Relaxed structures from a DFT study of As on N's site at the threading screw (c-type) dislocation in GaN (P63mc)

They can include metastable forms and reference structures, such as a clean host or a free molecule. Learned potentials proposed many of the starting structures, and made any amorphous part.

The defect in the dipole's cell (AsGa336N335, charge -2), relaxed in r2SCAN:
672
Lattice="17.5781 -19.2567 2.5678 20.6375 19.2567 -2.5087 0 0 10.3674" pbc="T T T"
N 15.401 13.273 -1.394
N 16.974 10.524 -1.34
N 23.312 10.568 -1.302
N 24.898 13.33 -1.288
N 20.141 10.552 -1.242
N 18.553 13.31 -1.185
N 21.726 13.325 -1.157
N 23.299 16.092 -0.985
Ga 13.749 8.691 -0.92
Ga 26.519 8.733 -0.884
N 20.127 16.081 -0.94
Ga 15.354 11.433 -0.801
Ga 15.34 5.946 -0.661
Ga 24.907 6.002 -0.68
Ga 16.941 8.695 -0.685
Ga 23.323 8.734 -0.666
Ga 24.926 11.479 -0.729
Ga 20.132 8.717 -0.598
Ga 18.537 11.456 -0.617
Ga 21.731 11.472 -0.594
Ga 16.94 14.203 -0.569
Ga 18.536 5.961 -0.511
Ga 21.724 5.98 -0.515
Ga 20.132 14.21 -0.455
Ga 23.325 14.222 -0.505
Ga 23.307 3.244 -0.356
Ga 16.946 3.212 -0.33
Ga 20.132 3.225 -0.284
N 4.248 3.242 -0.248
Ga 18.53 16.952 -0.23
Ga 21.713 16.963 -0.217
Ga 12.195 0.462 0.023
Ga 15.377 0.466 -0.009
Ga 18.555 0.469 -0.001
Ga 21.716 0.482 0.001
N 7.491 3.231 0.054
N 32.761 3.174 0.057
N 9.262 0.385 0.232
Ga 2.634 2.289 0.237
Ga 23.372 -2.268 0.364
Ga 5.828 2.287 0.353
Ga 34.439 2.26 0.408
Ga 13.823 -2.284 0.482
N 9.049 5.951 0.497
N 31.221 5.966 0.493
Ga 26.555 -2.257 0.586
Ga 31.169 2.165 0.745
N 29.532 3.22 0.691
N 10.618 8.702 0.689
N 29.656 8.735 0.744
Ga 24.972 -5.028 0.768
N 8.948 -3.147 0.778
N 10.735 3.216 0.798
N 7.431 -5.924 0.923
Ga 12.243 -5.023 0.911
Ga 10.633 -2.243 0.939
Ga 9.049 2.384 0.864
Ga 7.393 5.031 0.869
Ga 32.855 5 0.866
N 28.049 5.982 0.936
N 12.22 5.944 0.966
N 13.791 8.695 1.035
Ga 10.65 -7.77 1.148
Ga 26.559 -7.802 1.072
N 31.43 -3.239 1.139
Ga 8.984 7.777 1.145
N 26.479 8.742 1.071
Ga 28.129 -5.054 1.175
N 15.392 11.434 1.152
N 24.897 11.501 1.226
N 5.816 -3.164 1.319
N 26.403 3.252 1.322
Ga 29.697 5.035 1.332
N 15.368 5.919 1.295
N 24.872 5.989 1.274
N 16.962 8.685 1.269
N 23.301 8.735 1.287
N 18.553 11.462 1.336
Ga 29.738 -7.808 1.44
Ga 9.064 -4.984 1.367
N 13.798 3.136 1.435
Ga 10.58 5.023 1.385
N 18.544 5.935 1.443
N 21.714 5.957 1.438
N 20.132 8.71 1.355
N 21.722 11.485 1.358
N 16.98 14.218 1.384
N 23.31 14.254 1.45
Ga 7.478 -7.769 1.503
N 34.532 -3.172 1.531
Ga 29.744 -2.427 1.492
Ga 12.161 7.784 1.532
N 20.14 14.236 1.498
As 29.685 -0.042 1.64
N 27.884 0.504 1.609
N 16.964 3.166 1.626
N 23.293 3.2 1.6
Ga 28.11 7.814 1.552
Ga 13.755 10.532 1.643
Ga 31.35 -5.086 1.682
N 7.166 -0.373 1.666
N 20.135 3.183 1.671
Ga 26.522 10.573 1.72
N 18.557 16.992 1.723
N 21.72 17.001 1.737
Ga 5.879 -5.03 1.788
N 4.172 -0.391 1.81
Ga 28.018 2.395 1.835
Ga 26.497 5.104 1.818
Ga 15.344 7.779 1.836
Ga 15.373 13.248 1.843
Ga 7.4 -2.254 1.892
N 1.042 -0.411 1.861
N 32.93 -0.351 1.89
N 36.109 -0.416 1.932
N 15.406 0.393 1.947
N 24.892 0.431 1.925
Ga 13.747 5.024 1.865
Ga 24.918 7.832 1.85
Ga 16.951 10.522 1.892
Ga 23.33 10.568 1.929
Ga 24.931 13.321 1.941
N 12.247 0.283 1.979
N 18.572 0.418 1.955
N 21.738 0.429 1.958
Ga 18.54 7.79 1.995
Ga 21.731 7.811 2
Ga 20.139 10.547 1.989
Ga 18.546 13.283 2.044
Ga 12.226 2.217 2.052
Ga 16.943 5.04 2.094
Ga 23.321 5.072 2.077
Ga 21.736 13.304 2.073
Ga 4.255 -2.28 2.192
Ga 32.917 -2.283 2.16
N 2.625 2.352 2.193
Ga 20.135 5.053 2.158
Ga 23.328 16.057 2.242
N 15.39 -16.033 2.326
N 18.61 -16.022 2.26
N 17.012 -2.339 2.275
N 20.199 -2.328 2.253
N 23.396 -2.324 2.324
Ga 8.808 0.346 2.31
Ga 15.374 2.286 2.315
Ga 24.895 2.331 2.261
N 5.805 2.38 2.302
Ga 20.136 16.039 2.289
N 13.835 -2.365 2.434
Ga 18.551 2.3 2.392
Ga 21.729 2.312 2.385
N 34.463 2.358 2.371
N 17 -13.291 2.514
N 20.211 -13.284 2.514
N 18.61 -5.074 2.482
N 21.807 -5.067 2.525
N 18.607 -10.55 2.61
N 17.01 -7.815 2.633
N 20.211 -7.809 2.614
N 15.418 -5.083 2.585
N 26.626 -2.324 2.561
Ga 2.614 0.463 2.596
Ga 5.724 0.475 2.587
N 13.783 -13.3 2.674
N 23.423 -13.289 2.689
N 15.402 -10.555 2.693
N 21.814 -10.547 2.683
N 23.411 -7.802 2.749
N 25.006 -5.054 2.724
Ga 16.994 -0.455 2.697
Ga 20.161 -0.447 2.694
Ga 23.326 -0.431 2.71
Ga 26.476 -0.412 2.712
Ga 34.552 0.452 2.699
Ga 37.684 0.455 2.679
N 31.278 2.512 2.742
Ga 17.013 -16.974 2.814
N 13.812 -7.817 2.801
Ga 13.841 -0.463 2.755
N 8.96 2.27 2.819
N 7.421 5.061 2.822
N 32.865 5.133 2.821
N 25.014 -10.552 2.911
N 12.199 -10.539 2.922
N 12.232 -5.092 2.863
N 10.679 -2.423 2.899
Ga 31.647 0.678 2.946
N 26.6 -7.801 3.028
Ga 18.61 -3.204 2.973
Ga 21.794 -3.193 3.002
Ga 4.206 3.214 2.978
Ga 15.413 -14.23 3.142
Ga 18.607 -14.221 3.067
Ga 21.793 -14.22 3.148
N 10.61 -7.771 3.105
N 28.199 -5.058 3.135
Ga 15.441 -3.213 3.067
Ga 10.719 -0.536 3.109
N 9.03 7.767 3.102
Ga 17.015 -11.473 3.245
Ga 20.201 -11.466 3.242
Ga 17.026 -5.963 3.204
Ga 20.206 -5.954 3.178
Ga 24.992 -3.167 3.161
Ga 15.429 -8.722 3.347
Ga 18.613 -8.714 3.258
Ga 21.796 -8.708 3.32
Ga 23.388 -5.943 3.301
N 9.011 -4.992 3.327
Ga 7.377 3.18 3.268
Ga 32.928 3.279 3.272
N 10.626 4.974 3.346
N 29.634 5.064 3.289
Ga 13.824 -11.475 3.4
Ga 23.383 -11.469 3.4
N 29.785 -7.802 3.396
Ga 13.852 -5.975 3.387
Ga 12.302 -3.241 3.366
Ga 24.973 -8.713 3.532
N 7.433 -7.752 3.46
N 29.928 -2.48 3.469
N 12.204 7.752 3.489
N 28.065 7.81 3.508
Ga 12.238 -8.706 3.578
Ga 26.554 -5.951 3.596
N 31.421 -5.096 3.632
N 13.791 10.525 3.598
Ga 10.649 -11.468 3.695
Ga 10.656 -5.934 3.731
N 5.846 -4.979 3.746
Ga 28.187 -3.219 3.7
Ga 8.979 5.925 3.721
Ga 31.292 5.962 3.722
N 26.487 10.572 3.675
N 27.973 2.293 3.785
N 13.795 4.985 3.822
N 26.456 5.063 3.772
N 15.376 7.762 3.792
N 24.891 7.814 3.804
N 16.968 10.531 3.845
N 15.384 13.295 3.793
Ga 9.064 -8.692 3.908
Ga 28.148 -8.716 3.863
N 7.43 -2.172 3.85
Ga 29.658 3.231 3.885
N 18.552 7.779 3.948
Ga 10.571 8.697 3.917
N 20.141 10.551 3.942
N 23.312 10.568 3.883
N 24.897 13.331 3.896
Ga 29.747 -5.97 4.025
Ga 9.082 -3.165 3.983
N 12.243 2.175 3.997
Ga 10.566 3.139 3.994
N 16.964 5.011 4.048
N 23.3 5.045 4.03
N 21.723 7.798 3.953
Ga 29.701 8.727 3.972
N 18.553 13.306 3.997
N 21.725 13.324 4.027
N 32.994 -2.268 4.11
N 4.258 -2.232 4.148
Ga 29.866 -0.654 4.141
N 20.136 5.028 4.111
Ga 7.48 -5.929 4.151
N 24.869 2.291 4.213
Ga 12.152 5.93 4.194
Ga 28.107 5.983 4.166
N 20.125 16.08 4.244
N 23.298 16.093 4.199
N 15.382 2.245 4.268
N 18.554 2.264 4.345
N 21.721 2.276 4.339
Ga 13.748 8.695 4.263
Ga 26.519 8.735 4.3
Ga 31.39 -3.31 4.397
Ga 15.346 11.447 4.382
Ga 5.9 -3.176 4.545
N 2.656 0.503 4.548
N 5.854 0.536 4.519
Ga 15.341 5.947 4.523
Ga 24.914 5.996 4.506
Ga 16.939 8.699 4.499
Ga 23.325 8.733 4.518
Ga 24.925 11.479 4.455
N 20.152 -0.484 4.648
N 37.697 0.495 4.632
Ga 26.501 3.266 4.556
Ga 20.133 8.716 4.586
Ga 18.537 11.454 4.567
Ga 21.731 11.471 4.59
Ga 16.941 14.197 4.615
Ga 34.533 -3.24 4.749
N 13.775 -0.512 4.71
N 16.973 -0.493 4.651
N 23.311 -0.478 4.664
N 26.418 -0.464 4.672
N 34.543 0.492 4.652
Ga 13.741 3.197 4.658
Ga 18.537 5.962 4.672
Ga 21.727 5.98 4.669
Ga 20.131 14.209 4.729
Ga 23.324 14.222 4.679
N 17.017 -16.914 4.771
Ga 28.043 0.517 4.847
N 31.412 0.456 4.821
Ga 23.319 3.246 4.83
N 18.597 -3.228 4.928
Ga 7.509 -0.406 4.904
N 4.251 3.242 4.935
Ga 16.949 3.212 4.854
Ga 20.137 3.225 4.901
N 18.609 -14.172 5.021
N 15.392 -3.234 5.022
N 21.801 -3.223 4.959
Ga 4.266 -0.45 5.045
Ga 18.526 16.95 4.953
Ga 21.711 16.963 4.967
N 15.413 -14.171 5.097
N 21.803 -14.165 5.102
N 20.211 -5.964 5.132
N 25.013 -3.218 5.123
Ga 1.074 -0.463 5.092
Ga 32.988 -0.533 5.14
N 10.464 -0.408 5.09
Ga 24.883 0.519 5.147
N 17.01 -11.438 5.198
N 20.21 -11.437 5.195
N 18.611 -8.702 5.211
N 17.006 -5.966 5.158
Ga 36.12 -0.477 5.164
Ga 12.197 0.463 5.206
Ga 15.38 0.466 5.175
Ga 18.562 0.47 5.184
Ga 21.733 0.484 5.186
N 7.493 3.23 5.238
N 32.857 3.251 5.226
N 15.408 -8.698 5.301
N 21.815 -8.704 5.273
N 13.796 -5.962 5.343
N 23.418 -5.963 5.257
N 12.167 -3.207 5.329
N 13.813 -11.423 5.353
N 23.41 -11.449 5.354
N 9.263 0.385 5.417
Ga 2.639 2.289 5.422
Ga 18.61 -16.047 5.488
N 12.2 -8.696 5.534
N 25.014 -8.718 5.488
Ga 17.005 -2.284 5.505
Ga 20.192 -2.279 5.481
Ga 23.38 -2.263 5.548
Ga 5.83 2.286 5.537
Ga 15.435 -16.051 5.551
N 26.617 -5.961 5.553
Ga 34.481 2.268 5.6
Ga 17.019 -13.297 5.743
Ga 20.198 -13.294 5.744
N 10.609 -11.448 5.652
N 10.591 -5.933 5.69
Ga 18.61 -5.034 5.711
N 28.252 -3.177 5.653
Ga 13.824 -2.284 5.666
N 9.05 5.95 5.68
N 31.239 5.971 5.682
Ga 18.61 -10.542 5.84
N 28.197 -8.73 5.819
Ga 20.205 -7.786 5.845
Ga 15.426 -5.038 5.815
Ga 21.797 -5.028 5.754
Ga 26.564 -2.247 5.767
N 29.589 3.223 5.836
Ga 13.849 -13.275 5.899
Ga 23.378 -13.302 5.916
Ga 15.43 -10.537 5.923
Ga 21.794 -10.542 5.912
N 9.02 -8.692 5.864
Ga 17.021 -7.788 5.863
Ga 31.287 2.306 5.875
N 10.618 8.699 5.873
N 29.657 8.734 5.928
Ga 13.834 -7.788 6.031
Ga 23.39 -7.785 5.978
N 29.793 -5.96 5.98
Ga 24.978 -5.017 5.953
N 8.948 -3.146 5.962
Ga 9.05 2.384 6.048
N 10.736 3.215 5.983
Ga 24.978 -10.555 6.139
Ga 12.241 -10.537 6.149
N 7.43 -5.922 6.107
Ga 12.243 -5.021 6.095
Ga 10.634 -2.243 6.123
Ga 7.394 5.03 6.052
Ga 32.888 5.036 6.071
N 12.22 5.943 6.149
N 28.064 5.972 6.122
N 13.792 8.692 6.218
Ga 10.651 -7.767 6.332
Ga 26.566 -7.787 6.255
N 31.38 -3.172 6.335
Ga 8.984 7.776 6.328
N 26.483 8.736 6.255
N 15.391 11.434 6.334
Ga 28.149 -5.006 6.354
N 24.899 11.498 6.41
N 5.815 -3.164 6.503
N 26.488 3.181 6.51
Ga 29.711 5.026 6.514
N 15.37 5.918 6.479
N 24.895 5.963 6.459
N 16.963 8.684 6.452
N 20.136 8.706 6.539
N 23.309 8.725 6.471
N 18.555 11.459 6.52
N 21.725 11.481 6.542
Ga 29.738 -7.794 6.623
Ga 9.064 -4.983 6.551
N 13.8 3.135 6.619
Ga 10.581 5.022 6.569
N 18.548 5.932 6.627
N 21.724 5.95 6.623
N 16.983 14.213 6.568
N 23.311 14.253 6.633
Ga 7.478 -7.767 6.687
N 34.536 -3.187 6.705
Ga 29.731 -2.202 6.708
Ga 12.162 7.782 6.715
Ga 28.113 7.807 6.736
N 20.141 14.233 6.682
N 7.166 -0.372 6.85
N 28.249 0.365 6.846
N 16.969 3.164 6.81
N 23.324 3.186 6.786
Ga 13.756 10.529 6.826
Ga 31.326 -5.043 6.861
N 20.147 3.179 6.856
Ga 26.523 10.568 6.904
N 18.555 16.987 6.907
N 21.719 17.001 6.921
Ga 5.878 -5.029 6.972
N 1.037 -0.411 7.046
N 4.171 -0.391 6.994
Ga 28.134 2.305 7.001
Ga 13.748 5.024 7.048
Ga 26.525 5.062 6.993
Ga 15.345 7.778 7.02
Ga 24.927 7.816 7.032
Ga 15.372 13.25 7.02
Ga 7.4 -2.253 7.076
N 32.954 -0.419 7.07
N 36.094 -0.418 7.12
N 15.41 0.392 7.13
N 18.582 0.417 7.139
N 21.764 0.424 7.142
N 24.96 0.412 7.105
Ga 16.951 10.522 7.074
Ga 23.333 10.562 7.112
Ga 24.931 13.319 7.124
N 29.535 -0.282 7.182
N 12.249 0.283 7.162
Ga 12.228 2.216 7.236
Ga 18.542 7.788 7.179
Ga 21.736 7.805 7.183
Ga 20.141 10.544 7.173
Ga 18.548 13.28 7.228
Ga 16.946 5.039 7.278
Ga 20.141 5.05 7.341
Ga 23.333 5.061 7.261
Ga 21.737 13.301 7.256
N 18.62 -16.019 7.443
Ga 4.254 -2.28 7.376
N 20.204 -2.328 7.436
Ga 32.921 -2.322 7.353
Ga 24.936 2.312 7.445
N 2.622 2.352 7.378
Ga 23.327 16.057 7.426
N 15.415 -16.023 7.509
N 17.014 -2.339 7.459
N 23.407 -2.328 7.507
Ga 8.808 0.346 7.494
Ga 15.377 2.286 7.498
N 5.804 2.38 7.486
Ga 20.135 16.038 7.471
N 13.837 -2.365 7.617
Ga 18.558 2.299 7.575
Ga 21.745 2.308 7.568
N 34.45 2.333 7.559
N 17.008 -13.285 7.697
N 20.215 -13.283 7.698
N 18.612 -5.072 7.665
N 21.808 -5.066 7.708
N 26.64 -2.369 7.741
N 18.61 -10.547 7.794
N 17.012 -7.812 7.816
N 20.212 -7.808 7.798
N 15.419 -5.082 7.768
Ga 2.611 0.462 7.78
Ga 5.723 0.475 7.771
Ga 31.405 0.517 7.786
N 31.237 2.418 7.837
N 13.804 -13.277 7.857
N 23.425 -13.29 7.873
N 15.409 -10.546 7.877
N 21.815 -10.547 7.866
N 23.41 -7.805 7.932
N 25.005 -5.06 7.908
Ga 13.843 -0.462 7.938
Ga 17 -0.455 7.88
Ga 26.553 -0.456 7.873
Ga 20.174 -0.447 7.877
Ga 23.359 -0.436 7.894
Ga 34.513 0.433 7.901
Ga 37.673 0.452 7.863
Ga 17.028 -16.972 8.001
N 13.814 -7.815 7.985
N 12.232 -5.091 8.047
N 8.96 2.27 8.003
N 7.42 5.06 8.005
N 32.851 5.069 8.026
N 25.013 -10.554 8.094
N 12.203 -10.534 8.106
N 10.68 -2.423 8.082
N 26.598 -7.809 8.209
Ga 18.613 -3.202 8.157
Ga 21.798 -3.192 8.186
Ga 4.204 3.212 8.162
Ga 15.425 -14.223 8.326
Ga 18.612 -14.22 8.252
Ga 21.795 -14.22 8.332
N 10.61 -7.77 8.289
N 28.199 -5.085 8.31
Ga 15.442 -3.212 8.25
Ga 10.719 -0.535 8.292
N 9.028 7.764 8.286
Ga 17.019 -11.469 8.429
Ga 20.203 -11.466 8.426
Ga 18.614 -8.712 8.442
Ga 17.027 -5.961 8.388
Ga 20.206 -5.952 8.361
Ga 24.995 -3.174 8.354
Ga 15.432 -8.717 8.532
Ga 21.795 -8.708 8.503
Ga 23.387 -5.946 8.484
N 9.011 -4.992 8.511
Ga 7.376 3.179 8.451
Ga 32.862 3.181 8.46
N 10.625 4.973 8.529
N 29.629 5.03 8.477
Ga 13.833 -11.462 8.586
Ga 23.383 -11.47 8.583
N 7.433 -7.753 8.644
N 29.785 -7.809 8.579
Ga 13.853 -5.973 8.571
Ga 12.302 -3.24 8.55
Ga 24.971 -8.717 8.714
N 29.908 -2.471 8.671
N 12.204 7.749 8.673
N 28.066 7.802 8.692
Ga 12.239 -8.703 8.762
Ga 26.552 -5.962 8.774
N 31.414 -5.095 8.81
N 13.794 10.519 8.782
Ga 10.651 -11.464 8.879
Ga 10.656 -5.933 8.915
N 5.846 -4.98 8.93
Ga 28.186 -3.256 8.866
N 26.446 5.066 8.947
Ga 8.978 5.923 8.905
Ga 31.286 5.942 8.903
N 26.488 10.569 8.859
Ga 28.148 -8.72 9.045
N 7.43 -2.172 9.034
N 27.928 2.297 8.958
N 13.794 4.984 9.005
N 15.377 7.76 8.975
N 24.89 7.816 8.985
Ga 9.064 -8.693 9.092
Ga 29.637 3.201 9.093
N 18.554 7.776 9.131
N 21.723 7.798 9.136
Ga 10.57 8.691 9.101
Ga 29.748 -5.979 9.209
Ga 9.081 -3.165 9.167
Ga 29.702 -0.655 9.248
N 12.241 2.174 9.18
Ga 10.565 3.137 9.177
N 16.964 5.01 9.231
N 23.297 5.043 9.214
Ga 29.702 8.721 9.156
Ga 7.48 -5.929 9.335
N 33.003 -2.299 9.295
N 4.258 -2.233 9.332
N 20.134 5.027 9.294
Ga 28.102 5.976 9.349
N 24.853 2.278 9.396
Ga 12.152 5.928 9.377
N 15.38 2.244 9.451
N 18.55 2.263 9.528
N 21.712 2.274 9.52
Ga 31.391 -3.308 9.564
Ga 5.899 -3.176 9.728
N 31.348 0.333 9.682
N 2.651 0.502 9.732
N 5.852 0.536 9.703
Ga 26.466 3.285 9.736
N 16.968 -0.494 9.834
N 20.14 -0.487 9.829
N 23.28 -0.487 9.843
N 26.33 -0.525 9.819
N 37.684 0.491 9.816
Ga 13.739 3.197 9.842
Ga 34.534 -3.245 9.94
N 13.773 -0.513 9.893
N 34.51 0.474 9.852
N 17.012 -16.917 9.957
Ga 27.894 0.555 9.976
N 18.594 -3.23 10.112
N 21.795 -3.228 10.142
Ga 7.508 -0.406 10.088
N 18.606 -14.174 10.206
N 15.39 -3.236 10.206
Ga 4.263 -0.449 10.228
N 15.407 -14.183 10.281
N 21.801 -14.167 10.285
N 17.004 -5.97 10.342
N 20.208 -5.967 10.315
N 25.003 -3.232 10.314
Ga 1.066 -0.462 10.274
Ga 32.898 -0.513 10.25
Ga 36.101 -0.481 10.343
N 10.463 -0.409 10.273
Ga 24.846 0.505 10.333
N 17.006 -11.443 10.383
N 20.207 -11.439 10.379
N 18.608 -8.705 10.395
N 23.411 -5.971 10.441
N 23.407 -11.452 10.537
N 13.805 -11.445 10.541
N 15.404 -8.706 10.486
N 21.811 -8.707 10.457
N 13.795 -5.965 10.527
N 12.166 -3.208 10.513
Ga 15.417 -16.063 10.736
Ga 18.605 -16.05 10.672
N 12.199 -8.703 10.719
N 25.008 -8.727 10.671
N 26.603 -5.986 10.733
Ga 17.002 -2.286 10.688
Ga 20.187 -2.281 10.664
N 10.607 -11.463 10.836
N 28.217 -3.25 10.825
Ga 17.012 -13.304 10.927
Ga 20.195 -13.296 10.927
N 10.591 -5.935 10.874
Ga 18.608 -5.036 10.895
Ga 21.793 -5.032 10.937
Ga 18.607 -10.545 11.024
N 9.02 -8.697 11.048
N 28.195 -8.737 11.003
Ga 17.017 -7.792 11.047
Ga 20.202 -7.789 11.028
Ga 15.424 -5.04 10.999
Ga 13.833 -13.305 11.086
Ga 23.376 -13.304 11.1
Ga 15.423 -10.548 11.107
Ga 21.792 -10.545 11.096
Ga 13.832 -7.792 11.215
Ga 23.386 -7.79 11.161
N 29.793 -5.975 11.169
Ga 24.975 -10.56 11.323
Ga 12.237 -10.546 11.333
